Relaxed structures: Fm-3m LaS(100) on P213 ZrOS(100)

2 cells of LaS(100) on 1 of ZrOS(100), with [010] along [010]; the film is strained by −2.7% and −2.7% in the plane and +0.9% along its normal. The learned potential PET-MAD placed the film on the substrate, for up to three pairs of terminations. DFT then relaxed up to 6 Å on each side of the interface, with the rest of the substrate held and the rest of the film rigid, and the same atoms of each slab alone.

The interface (8 La, 14 O, 22 S and 14 Zr atoms), relaxed in r2SCAN+rVV10:
58
Lattice="5.708 0 0 0 5.708 0 0 0 43.2" pbc="T T F"
S 2.578 2.355 6.529
O 5.412 3.293 6.686
Zr 1.189 4.28 7.371
Zr 4.662 1.896 7.92
O 0.548 0.471 8.191
S 3.433 5.222 8.442
O 3.439 2.306 9.54
S 0.511 3.268 9.53
Zr 1.829 0.99 9.825
Zr 3.849 3.899 10.802
O 2.299 5.192 11.206
S 5.26 0.463 11.28
S 2.381 2.381 12.248
O 5.168 3.394 12.316
Zr 1.022 4.686 12.798
Zr 4.686 1.832 13.607
O 0.54 0.54 14.089
S 3.327 5.235 14.157
S 0.473 3.327 15.102
O 3.394 2.314 15.17
Zr 1.832 1.022 15.652
Zr 3.876 3.876 16.461
O 2.314 5.168 16.943
S 5.235 0.473 17.011
S 2.381 2.381 17.956
O 5.168 3.394 18.024
Zr 1.022 4.686 18.506
Zr 4.686 1.832 19.315
O 0.54 0.54 19.797
S 3.327 5.235 19.865
S 0.466 3.322 20.809
O 3.397 2.31 20.925
Zr 1.829 1.02 21.343
Zr 3.86 3.881 22.203
O 2.287 5.149 22.575
S 5.255 0.461 22.666
O 5.166 3.369 23.708
S 2.353 2.357 23.847
Zr 1.017 4.651 24.172
Zr 4.777 1.7 24.895
S 3.272 5.318 25.358
O 0.379 0.238 25.618
La 1.805 1.504 27.104
La 4.806 4.568 27.546
S 4.625 1.745 27.766
S 1.892 4.332 28.059
S 1.832 1.565 30.62
La 4.684 1.602 30.747
S 4.699 4.452 30.651
La 1.844 4.422 30.837
La 1.831 1.569 33.699
S 4.684 1.569 33.693
S 1.83 4.423 33.693
La 4.686 4.423 33.699
La 4.683 1.57 36.526
La 1.829 4.424 36.526
S 1.829 1.57 36.79
S 4.683 4.424 36.79

The strained slab of Fm-3m LaS(100) alone (8 La and 8 S atoms), relaxed in r2SCAN+rVV10:
16
Lattice="5.708 0 0 0 5.708 0 0 0 22.4" pbc="T T F"
S 4.624 1.524 6.656
S 1.77 4.378 6.656
La 1.77 1.524 6.926
La 4.624 4.378 6.926
La 4.625 1.522 9.712
La 1.771 4.376 9.712
S 1.771 1.522 9.755
S 4.625 4.376 9.755
La 1.773 1.52 12.669
S 4.625 1.52 12.662
S 1.771 4.374 12.662
La 4.627 4.374 12.669
La 4.625 1.521 15.495
La 1.771 4.375 15.495
S 1.771 1.522 15.76
S 4.625 4.376 15.76

The interface (8 La, 14 O, 22 S and 14 Zr atoms), relaxed in r2SCAN+rVV10:
58
Lattice="5.708 0 0 0 5.708 0 0 0 43.2" pbc="T T F"
O 0.837 0.576 6.755
Zr 4.854 1.415 6.923
S 3.427 5.129 6.853
O 3.295 2.33 7.904
S 0.43 3.29 7.86
Zr 1.885 0.961 8.393
Zr 3.895 3.849 9.168
S 5.213 0.503 9.618
O 2.337 5.128 9.693
S 2.393 2.365 10.714
O 5.17 3.416 10.762
Zr 1.05 4.66 11.231
Zr 4.686 1.832 12.019
O 0.54 0.54 12.502
S 3.327 5.235 12.569
S 0.473 3.327 13.515
O 3.394 2.314 13.582
Zr 1.832 1.022 14.064
Zr 3.876 3.876 14.873
S 5.235 0.473 15.423
O 2.314 5.168 15.356
S 2.381 2.381 16.369
O 5.168 3.394 16.436
Zr 1.022 4.686 16.918
Zr 4.686 1.832 17.727
O 0.54 0.54 18.21
S 3.327 5.235 18.277
S 0.473 3.327 19.223
O 3.394 2.314 19.29
Zr 1.832 1.022 19.772
Zr 3.902 3.88 20.579
O 2.325 5.154 21.033
S 5.236 0.477 21.09
S 2.385 2.366 22.126
O 5.198 3.411 22.138
Zr 1.054 4.716 22.607
Zr 4.699 1.856 23.402
O 0.446 0.534 23.872
S 3.283 5.198 23.99
S 0.611 3.408 24.957
Zr 1.94 1.274 25.096
O 3.726 2.184 25.156
La 4.752 1.809 27.251
La 1.903 4.454 27.413
S 1.895 1.59 27.648
S 4.737 4.67 27.762
S 4.774 1.768 30.4
S 1.912 4.6 30.451
La 1.917 1.745 30.554
La 4.767 4.619 30.612
S 1.917 1.774 33.47
La 4.773 1.774 33.477
La 1.919 4.628 33.477
S 4.771 4.628 33.47
La 1.917 1.775 36.303
La 4.771 4.629 36.303
S 4.771 1.775 36.568
S 1.917 4.629 36.568

The interface (8 La, 14 O, 22 S and 14 Zr atoms), relaxed in r2SCAN+rVV10:
58
Lattice="5.708 0 0 0 5.708 0 0 0 46.08" pbc="T T F"
S 5.55 0.614 7.077
O 5.296 3.346 8.095
Zr 0.767 4.808 8.628
Zr 4.797 1.88 9.255
S 3.228 5.301 9.608
O 0.475 0.588 9.984
O 3.336 2.386 10.727
S 0.463 3.357 10.888
Zr 1.879 1.055 11.38
Zr 3.884 3.859 12.12
O 2.33 5.158 12.604
S 5.209 0.477 12.721
S 2.381 2.381 13.637
O 5.168 3.394 13.704
Zr 1.022 4.686 14.187
Zr 4.686 1.832 14.996
O 0.54 0.54 15.478
S 3.327 5.235 15.545
S 0.473 3.327 16.491
O 3.394 2.314 16.558
Zr 1.832 1.022 17.041
Zr 3.876 3.876 17.85
O 2.314 5.168 18.332
S 5.235 0.473 18.399
S 2.381 2.381 19.345
O 5.168 3.394 19.412
Zr 1.022 4.686 19.895
Zr 4.686 1.832 20.704
O 0.54 0.54 21.186
S 3.327 5.235 21.253
O 3.375 2.309 22.239
S 0.474 3.334 22.206
Zr 1.829 1.018 22.762
Zr 3.822 3.877 23.516
S 5.226 0.516 24.05
O 2.339 5.197 24.131
S 2.408 2.347 25.086
O 5.109 3.495 25.075
Zr 0.942 4.671 25.592
Zr 4.81 1.826 26.288
O 0.028 0.189 27.011
S 0.803 3.133 27.632
La 5.269 5.04 29.292
La 2.397 2.198 29.78
S 2.427 5.06 30.088
S 5.215 2.127 30.284
S 2.397 2.171 32.893
S 5.256 5.015 32.896
La 2.403 5.026 33.05
La 5.249 2.161 33.092
La 2.404 2.164 35.966
S 5.256 2.164 35.96
S 2.402 5.018 35.96
La 5.258 5.018 35.966
La 5.255 2.165 38.793
La 2.401 5.019 38.793
S 2.402 2.165 39.057
S 5.256 5.019 39.057
